Relaxed point defects in CsScO2 (P63/mmc)

Each is one defect in a periodic cell, named by the atoms that it adds and removes. Nearby atoms may have rearranged, and its site needn't be the most stable one. Unless it was free, the lattice is the bulk crystal's, which may come from another functional.

Sc in place of one O atom (Cs18O35Sc19, charge +2, atomic moments summing to 0.9 μB), loosely relaxed in r2SCAN:
72
Lattice="10.0032 0 0 5.0016 8.6631 0 0 0 13.4021" pbc="T T T"
Sc 3.371 0.007 0.031
Sc 6.633 0.006 0.032
Sc 10.006 5.819 0.03
O 8.361 4.786 1.012
O 11.644 4.786 1.013
O 10.002 7.68 1.007
O 3.384 1.952 1.052
O 6.617 1.952 1.051
O 4.998 5.304 1.139
Sc 5.005 7.515 1.15
O 7.002 7.584 1.194
O 13.008 7.593 1.198
Cs 3.347 3.891 3.29
Cs 6.667 3.889 3.293
Cs 5.002 0.979 3.387
Cs 10.006 3.838 3.392
Cs 1.707 0.972 3.453
Cs 8.313 0.984 3.457
Cs 8.37 6.735 3.456
Cs 11.646 6.725 3.45
Cs 5.004 6.726 3.932
O 10.004 1.943 5.668
O 3.347 1.972 5.67
O 6.657 1.971 5.671
O 5 4.826 5.724
O 8.316 4.831 5.67
O 11.69 4.831 5.67
O 6.69 7.736 5.727
O 10.005 7.737 5.692
O 13.314 7.735 5.728
Sc 3.355 0.034 6.719
Sc 6.648 0.033 6.722
Sc 5.002 2.917 6.706
Sc 8.317 2.933 6.677
Sc 11.691 2.933 6.679
Sc 10.002 5.8 6.734
Sc 10.003 0.054 6.75
Sc 6.699 5.775 6.795
Sc 13.305 5.776 6.793
O 10.004 3.892 7.741
O 1.675 1.001 7.756
O 5 0.99 7.765
O 8.33 1.002 7.758
O 3.318 3.889 7.791
O 6.686 3.89 7.79
O 8.35 6.749 7.788
O 11.655 6.748 7.789
O 5.001 6.769 7.799
Cs 10.001 1.985 9.749
Cs 6.683 7.728 9.946
Cs 3.344 1.97 9.976
Cs 6.644 1.967 9.974
Cs 8.342 4.835 10.042
Cs 11.65 4.837 10.047
Cs 13.305 7.73 9.952
Cs 4.998 4.871 10.115
Cs 10.003 7.727 10.087
O 8.114 1.096 12.25
O 1.884 1.092 12.251
O 8.366 6.713 12.335
O 11.641 6.714 12.337
O 5 0.992 12.371
O 10.004 3.605 12.403
O 3.385 3.902 12.392
O 6.615 3.901 12.392
O 4.994 7.048 12.489
Sc 10 0.486 12.559
Sc 1.794 2.943 13.329
Sc 8.207 2.943 13.331
Sc 5.001 2.767 13.359
Sc 6.845 5.737 13.392
Sc 13.168 5.739 13.393
